Relaxed structures: P21/m ZrS3(001) on R-3m Sr3P2O8(01-12)

2 cells of ZrS3(001) on 1 of Sr3P2O8(01-12), with [100] along [2-1-10]; the film is strained by +4.3% and +0.0% in the plane and −0.8% along its normal. The learned potential PET-MAD placed the film on the substrate, for up to three pairs of terminations. DFT then relaxed up to 6 Å on each side of the interface, with the rest of the substrate held and the rest of the film rigid, and the same atoms of each slab alone.

The interface (40 O, 10 P, 36 S, 15 Sr and 12 Zr atoms), relaxed in r2SCAN+rVV10:
113
Lattice="5.3633 0 0 0 7.2728 0 0 0 60.48" pbc="T T F"
O 2.682 3.683 6.948
Sr 5.362 3.048 7.435
O 2.69 6.2 7.556
P 2.684 4.766 8.039
O 1.377 1.553 8.882
O 3.987 1.552 8.883
O 1.408 4.544 8.952
O 3.957 4.541 8.955
Sr 0.002 6.704 9.057
P 2.681 1.377 9.69
O 2.682 7.269 10.372
Sr 0.001 2.969 10.731
O 2.68 2.47 10.807
Sr 2.683 5.032 11.341
O 5.363 5.542 11.27
O 0 0.746 11.697
P 0 6.643 12.363
O 1.258 3.477 13.05
O 4.105 3.477 13.05
Sr 2.682 1.34 13.147
O 1.258 6.476 13.244
O 4.105 6.476 13.244
P 0 3.31 13.931
O 0 1.927 14.582
Sr 2.682 4.933 14.878
O 0 4.404 15.021
O 2.682 0.253 15.475
Sr 0 6.997 15.618
O 2.682 2.731 15.914
P 2.682 1.348 16.565
Sr 0 3.318 17.349
O 1.424 5.454 17.252
O 3.939 5.454 17.252
O 1.424 1.181 17.446
O 3.939 1.181 17.446
P 2.682 5.287 18.134
O 2.682 3.904 18.785
Sr 0 6.911 19.081
O 2.682 6.382 19.224
O 0 2.231 19.678
Sr 2.682 1.702 19.821
O 0 4.709 20.117
P 0 3.325 20.768
O 1.258 0.159 21.455
O 4.105 0.159 21.455
O 1.258 3.158 21.649
O 4.105 3.158 21.649
Sr 2.682 5.295 21.552
P 0.002 0.005 22.331
O 5.359 5.904 23.006
O 0.015 1.107 23.422
Sr 2.673 1.599 23.367
Sr 5.338 3.693 23.949
O 2.623 4.172 23.888
O 2.722 6.647 24.363
P 2.687 5.251 25.015
O 4.008 2.188 25.595
Sr 5.245 7.187 25.629
O 3.996 5.036 25.797
O 1.392 5.099 25.844
O 1.518 1.87 25.952
P 2.909 1.862 26.683
O 3.29 0.499 27.242
Sr 0.129 3.565 27.273
O 2.9 2.982 27.733
S 0.853 1.555 29.865
S 0.974 5.184 29.978
S 4.251 5.174 29.978
S 4.152 1.522 30.123
Zr 5.28 3.349 31.558
Zr 5.291 7.008 31.553
S 2.598 3.361 32.391
S 2.6 6.998 32.389
S 5.304 1.54 33.42
S 5.28 5.181 33.407
Zr 2.603 1.542 34.247
Zr 2.603 5.179 34.247
S 1.573 3.373 35.824
S 3.644 3.354 35.809
S 1.573 7.009 35.824
S 3.644 6.99 35.809
S 5.093 1.534 38.84
S 5.093 5.171 38.84
S 3.023 1.547 38.863
S 3.023 5.184 38.863
Zr 4.067 3.359 40.423
Zr 4.067 6.995 40.423
S 1.384 3.361 41.264
S 1.384 6.997 41.264
S 4.069 1.542 42.28
S 4.069 5.178 42.28
Zr 1.387 1.542 43.123
Zr 1.387 5.179 43.123
S 0.357 3.373 44.699
S 2.429 3.354 44.685
S 0.357 7.009 44.699
S 2.429 6.99 44.685
S 1.808 1.547 47.739
S 3.878 1.534 47.715
S 1.808 5.184 47.739
S 3.878 5.171 47.715
Zr 2.851 3.359 49.298
Zr 2.851 6.995 49.298
S 0.173 3.357 50.15
S 0.173 6.993 50.15
S 2.854 1.54 51.148
S 2.854 5.177 51.148
Zr 0.172 1.54 52.003
Zr 0.172 5.176 52.003
S 1.204 3.351 53.581
S 4.498 3.363 53.574
S 1.204 6.988 53.581
S 4.498 6.999 53.574

The strained slab of P21/m ZrS3(001) alone (36 S and 12 Zr atoms), relaxed in r2SCAN+rVV10:
48
Lattice="5.3633 0 0 0 7.2728 0 0 0 38.4" pbc="T T F"
S 1.007 1.578 7.41
S 4.299 1.581 7.413
S 1.007 5.215 7.41
S 4.299 5.217 7.413
Zr 5.336 3.398 8.982
Zr 5.336 7.034 8.982
S 2.653 3.398 9.818
S 2.653 7.034 9.818
S 5.336 1.579 10.84
S 5.336 5.216 10.84
Zr 2.652 1.579 11.676
Zr 2.652 5.215 11.676
S 3.694 3.39 13.238
S 3.694 7.027 13.238
S 1.623 3.409 13.252
S 1.623 7.046 13.252
S 3.073 1.584 16.292
S 5.143 1.571 16.268
S 3.073 5.221 16.292
S 5.143 5.207 16.268
Zr 4.117 3.396 17.851
Zr 4.117 7.032 17.851
S 1.434 3.397 18.692
S 1.434 7.034 18.692
S 4.118 1.578 19.708
S 4.118 5.215 19.708
Zr 1.437 1.579 20.551
Zr 1.437 5.215 20.551
S 0.407 3.409 22.128
S 2.478 3.39 22.113
S 0.407 7.046 22.128
S 2.478 7.027 22.113
S 3.928 1.571 25.144
S 3.928 5.207 25.144
S 1.857 1.584 25.167
S 1.857 5.221 25.167
Zr 2.901 3.396 26.727
Zr 2.901 7.032 26.727
S 0.223 3.394 27.578
S 0.223 7.03 27.578
S 2.904 1.577 28.577
S 2.904 5.213 28.577
Zr 0.222 1.577 29.432
Zr 0.222 5.213 29.432
S 1.254 3.388 31.009
S 4.547 3.399 31.003
S 1.254 7.024 31.009
S 4.547 7.036 31.003
